Relaxed structures from a DFT study of Cr on In's site in In2O3 (Ia-3); on the In site with 6 O at a mean 2.18 Å

They can include metastable forms, forms that only their symmetry keeps from distorting, and reference structures, such as a clean host or a free molecule. Many lattices were held, and may come from another functional. Learned potentials proposed many of the starting structures, and made any amorphous part.

A supercell with the defect (1 Cr, 63 In and 96 O atoms, net moment 3 μB), relaxed in HSE06:
160
Lattice="0 -10.157 -10.157 0 -10.157 10.157 -10.157 0 10.157" pbc="T T T"
In -2.156 -10.178 -7.652
O -0.964 -11.582 -6.447
O -1.419 -8.816 -6.077
In -2.538 -12.351 -5.089
In -0.003 -10.157 -5.085
In 0 -5.078 -5.078
O -1.421 -13.893 -4.111
O -3.655 -8.815 -4.113
O -4.11 -11.579 -3.736
O -1.347 -11.127 -3.67
O -0.97 -6.503 -3.738
In -0.002 -12.699 -2.887
In -2.194 -15.246 -2.539
In -2.887 -10.159 -2.542
In -2.194 -5.08 -2.542
In -0.022 -17.81 -2.157
In -5.088 -12.696 -2.194
O -3.735 -14.269 -1.422
O -6.448 -11.121 -1.425
O -1.345 -9.191 -1.423
O -0.971 -13.827 -1.347
O -4.109 -8.74 -1.345
O -0.964 -3.666 -1.348
O -1.426 -16.605 -0.964
O -3.67 -11.504 -0.97
O -1.419 -6.423 -0.968
In -0.001 -15.244 -0.002
In -2.542 -13.044 -0.002
In -7.654 -12.313 -0.022
In -5.086 -10.159 -0.001
In 0 -10.157 0
In -2.54 -7.964 -0.001
In -5.079 -5.079 0
In 0.001 -5.071 0.002
In -2.517 -2.862 -0.009
Cr -0.001 0 0
O -1.333 -1.29 0.873
O -3.645 -16.591 0.971
O -1.423 -11.502 0.966
O -6.491 -8.809 0.963
O -3.654 -6.419 0.97
O -0.873 -18.982 1.291
O -4.112 -13.813 1.343
O -6.079 -11.576 1.34
O -8.868 -11.029 1.332
O -0.966 -8.734 1.344
O -4.098 -3.647 1.338
O -1.345 -14.266 1.417
O -3.733 -9.189 1.419
O -6.427 -6.051 1.42
O -1.341 -4.08 1.419
In -0.001 -12.697 2.193
In -5.077 -7.615 2.194
In -2.884 -15.237 2.538
In -2.193 -10.156 2.54
In -7.296 -10.148 2.516
In -2.88 -5.069 2.536
In -5.089 -12.693 2.88
In -10.148 -7.64 2.862
In -5.076 -2.538 2.884
O -1.338 -16.215 3.646
O -3.722 -0.97 3.645
O -4.108 -16.656 3.737
O -6.421 -14.265 3.658
O -9.186 -13.802 3.723
O -0.969 -11.576 3.733
O -3.738 -11.127 3.654
O -8.809 -9.194 3.666
O -6.051 -8.737 3.73
O -4.104 -6.499 3.734
O -1.343 -6.044 3.656
O -6.423 -4.104 3.659
O -3.659 -13.891 4.105
O -6.512 -11.495 4.098
O -1.417 -8.812 4.109
O -8.737 -6.427 4.106
O -3.658 -3.736 4.108
In -2.536 -17.434 5.069
In -5.074 -15.231 5.083
In -7.619 -13.041 5.077
In -2.542 -12.351 5.077
In -5.078 -10.157 5.078
In -7.615 -7.963 5.08
In -2.538 -7.273 5.08
In -5.082 -5.083 5.074
In 0 -5.078 5.078
In -7.621 -2.879 5.089
In -5.078 0 5.078
O -6.498 -16.578 6.049
O -8.74 -11.502 6.048
O -1.42 -13.887 6.051
O -3.645 -8.819 6.059
O -6.498 -6.423 6.052
O -6.053 -13.816 6.423
O -4.106 -11.578 6.427
O -9.187 -8.738 6.423
O -0.97 -6.512 6.434
O -6.049 -3.658 6.421
O -6.434 -19.344 6.511
O -3.733 -16.209 6.498
O -8.814 -14.27 6.501
O -1.348 -11.12 6.491
O -6.418 -9.187 6.503
O -3.736 -6.049 6.499
O -8.819 -4.098 6.511
In -5.08 -17.776 7.273
In -0.01 -12.673 7.296
In -5.068 -7.621 7.277
In -7.277 -15.246 7.621
In -7.964 -10.158 7.617
In -2.861 -10.167 7.641
In -7.273 -5.077 7.619
In -5.08 -12.699 7.963
In -10.156 -7.617 7.964
O -8.816 -16.235 8.738
O -3.73 -14.264 8.737
O -6.423 -11.125 8.738
O -8.811 -6.048 8.74
O -6.059 -16.668 8.818
O -9.19 -11.58 8.813
O -1.289 -9.286 8.826
O -4.077 -8.737 8.817
O -6.045 -6.501 8.814
O -9.286 -1.33 8.868
O -6.503 -13.895 9.187
O -3.666 -11.505 9.194
O -8.734 -8.813 9.191
O -6.512 -3.723 9.187
O -8.825 -19.024 9.284
In -7.64 -17.453 10.166
In -7.617 -12.35 10.158
In -5.071 -10.155 10.158
In -2.503 -8 10.18
In -7.615 -7.27 10.159
In -5.078 -5.079 10.157
O -8.738 -13.891 11.125
O -6.487 -8.81 11.127
O -8.731 -3.71 11.121
O -9.193 -16.649 11.505
O -6.048 -11.574 11.502
O -9.186 -6.487 11.504
O -8.812 -11.123 11.58
O -3.71 -9.194 11.583
O -6.421 -6.045 11.579
In -10.136 -2.504 12.313
In -5.069 -7.618 12.351
In -7.963 -15.234 12.699
In -7.27 -10.155 12.699
In -7.963 -5.069 12.696
In -10.155 -7.615 13.044
O -8.81 -9.186 13.827
O -9.186 -13.811 13.896
O -6.047 -8.735 13.893
O -6.501 -11.499 14.27
O -8.736 -6.421 14.268
In -10.155 -10.156 15.243
In -7.618 -7.963 15.245
O -8.737 -11.497 16.236
O -9.193 -8.731 16.604
In -8 -10.135 17.81
